Relaxed surfaces of YLuS3 (Pnma)

Miller indices refer to the conventional cell with roughly a = 7.2 Å, b = 9.8 Å, c = 6.5 Å. A slab's termination, or an adsorbate's site, needn't be the most stable one. Unless it was free, the lattice is the bulk crystal's, which may come from another functional.

A (121) slab (12 Lu, 36 S and 12 Y atoms), relaxed in r2SCAN+rVV10:
60
Lattice="9.6127 0 0 -0.8945 13.6688 0 0 0 24.8994" pbc="T T F"
S 0.645 13.466 7.617
S 6.868 4.503 7.821
S 4.749 8.245 7.846
S 1.967 6.141 8.03
S 7.086 11.211 8.021
S 5.115 0.904 8.573
Y 4.648 5.731 8.84
Lu 2.569 1.608 8.96
Lu 7.289 2.24 8.989
Y 9.156 5.611 8.981
Lu 2.44 8.536 8.968
S 0.208 2.929 9.149
Lu 6.839 8.968 9.163
Y -0.228 11.913 9.373
Y 5.069 12.249 9.508
S -0.148 8.624 9.633
S 2.516 11.087 9.924
S 7.436 13.621 10.326
S 3.587 3.774 10.438
S 6.604 6.663 10.423
S 5.824 10.17 11.147
S 3.173 7.527 11.213
S 2.22 0.661 11.303
S 6.969 2.89 11.448
S 0.225 5.33 11.52
Y 0.021 2.3 11.896
Lu 2.627 5.292 12.45
Lu 7.433 5.292 12.45
Y 0.734 8.436 12.448
S -0.211 11.033 12.426
Lu 2.18 12.126 12.45
Lu 6.986 12.126 12.45
Y 4.52 2.148 12.452
S 4.57 13.219 12.473
Y 5.232 8.284 13.004
S 5.029 5.253 13.379
S 7.898 7.693 13.452
S 3.033 9.922 13.596
S 2.08 3.056 13.687
S 9.043 0.413 13.752
S 8.262 3.92 14.477
S 1.667 6.809 14.461
S 6.535 10.631 14.573
S 1.844 13.165 14.976
S 5.402 1.959 15.266
Y -0.71 12.003 15.392
Y 4.587 12.339 15.526
Lu 8.027 1.616 15.737
S 5.046 7.655 15.75
Lu 2.813 2.047 15.931
Y 5.711 4.972 15.919
Lu 7.577 8.344 15.91
Lu 2.685 8.975 15.94
Y 0.606 4.852 16.059
S 0.138 9.679 16.326
S 3.287 4.443 16.869
S 6.886 13.042 16.878
S 0.504 2.339 17.053
S 7.999 6.081 17.078
S 3.714 10.786 17.282

A (101) slab (12 Lu, 36 S and 12 Y atoms), relaxed in r2SCAN+rVV10:
60
Lattice="9.6127 0 0 0 9.7587 0 0 0 29.7495" pbc="T T F"
S 8.205 0.785 7.661
S 8.205 4.095 7.661
Y 6.185 2.44 8.318
S 3.215 2.44 8.712
Y 0.355 2.44 8.761
S 5.436 5.535 9.401
S 5.436 9.103 9.401
S 8.979 7.319 9.665
Lu 7.879 5.051 10.014
Lu 7.879 9.587 10.014
Lu 3.158 0.065 10.148
Lu 3.158 4.815 10.148
S 7.171 2.44 10.682
S 0.71 0.673 10.835
S 0.71 4.207 10.835
S 2.711 7.319 10.946
Y 5.388 7.319 11.73
Y 0.176 7.319 12.194
S 3.958 0.8 12.436
S 3.958 4.079 12.436
S 7.404 5.619 12.539
S 7.404 9.019 12.539
Y 1.554 2.44 12.816
Y 6.086 2.44 13.178
S 8.7 2.44 13.897
S 1.109 5.634 14.198
S 1.109 9.003 14.198
S 4.487 7.319 14.372
Lu 3.521 0 14.875
Lu 8.328 0 14.875
Lu 3.521 4.879 14.875
Lu 8.328 4.879 14.875
S 2.555 2.44 15.377
S 5.933 0.755 15.551
S 5.933 4.124 15.551
S 7.955 7.319 15.852
Y 0.957 7.319 16.572
Y 5.488 7.319 16.934
S 9.251 0.74 17.211
S 9.251 4.14 17.211
S 3.084 5.68 17.313
S 3.084 8.958 17.313
Y 6.866 2.44 17.556
Y 1.655 2.44 18.019
S 4.331 2.44 18.803
S 6.332 5.552 18.914
S 6.332 9.086 18.914
S 9.485 7.319 19.067
Lu 3.885 4.944 19.602
Lu 3.885 9.694 19.602
Lu 8.776 0.172 19.735
Lu 8.776 4.707 19.735
S 7.676 2.44 20.084
S 1.606 0.656 20.348
S 1.606 4.223 20.348
S 3.827 7.319 21.038
Y 6.688 7.319 20.988
Y 0.858 7.319 21.431
S 8.451 5.664 22.089
S 8.451 8.974 22.089

A (001) slab (8 Lu, 24 S and 8 Y atoms), relaxed in r2SCAN+rVV10:
40
Lattice="7.1065 0 0 0 9.7587 0 0 0 27.2612" pbc="T T F"
S 6.083 0.236 7.694
S 6.083 4.644 7.694
S 3.873 7.319 7.773
Y 0.128 2.44 8.548
S 2.801 2.44 8.528
Lu 3.703 4.911 8.642
Lu 3.703 9.727 8.642
Y 6.344 7.319 8.93
S 1.385 5.65 9.908
S 1.385 8.988 9.908
S 4.81 5.571 10.881
S 4.81 9.067 10.881
S 6.622 2.44 11.125
Y 2.85 7.319 11.649
Lu 0.006 4.968 11.967
Lu 0.006 9.67 11.967
Y 4.345 2.44 12.534
S 0.442 7.319 13.05
S 2.271 0.746 13.108
S 2.271 4.133 13.108
S 5.824 0.746 14.153
S 5.824 4.133 14.153
S 3.995 7.319 14.212
Y 0.792 2.44 14.727
Lu 3.56 4.968 15.295
Lu 3.56 9.67 15.295
Y 6.403 7.319 15.612
S 3.069 2.44 16.136
S 1.257 5.571 16.38
S 1.257 9.067 16.38
S 4.938 5.65 17.353
S 4.938 8.988 17.353
Y 2.791 7.319 18.331
Lu 0.149 4.911 18.619
Lu 0.149 9.727 18.619
Y 3.681 2.44 18.713
S 6.354 2.44 18.733
S 0.32 7.319 19.489
S 2.53 0.236 19.567
S 2.53 4.644 19.567

A (100) slab (8 Lu, 24 S and 8 Y atoms), relaxed in r2SCAN+rVV10:
40
Lattice="6.4733 0 0 0 9.7587 0 0 0 28.5692" pbc="T T F"
S 5.65 5.087 7.886
S 5.65 9.551 7.886
S 2.297 7.319 8.262
Y 6.247 2.44 8.751
Lu 3.34 5.074 8.983
Lu 3.34 9.564 8.983
S 3.696 2.44 9.081
Y 6.364 7.319 9.429
S 1.222 0.732 10.338
S 1.222 4.147 10.338
S 4.348 5.656 11.223
S 4.348 8.982 11.223
Y 2.912 2.44 11.812
S 1.018 7.319 12.011
Lu 0.005 4.921 12.495
Lu 0.005 9.717 12.495
S 5.466 2.44 12.82
Y 3.453 7.319 13.247
S 2.075 0.762 13.84
S 2.075 4.117 13.84
S 5.312 5.641 14.73
S 5.312 8.997 14.73
Y 0.216 2.44 15.323
S 2.23 7.319 15.749
Lu 3.241 0.042 16.074
Lu 3.241 4.838 16.074
S 4.254 2.44 16.559
Y 6.149 7.319 16.757
S 1.112 0.777 17.346
S 1.112 4.102 17.346
S 4.459 5.611 18.231
S 4.459 9.027 18.231
Y 3.127 2.44 19.14
S 0.459 7.319 19.488
Lu 0.103 0.195 19.586
Lu 0.103 4.685 19.586
Y 3.011 7.319 19.819
S 5.534 2.44 20.307
S 2.413 0.207 20.683
S 2.413 4.672 20.683
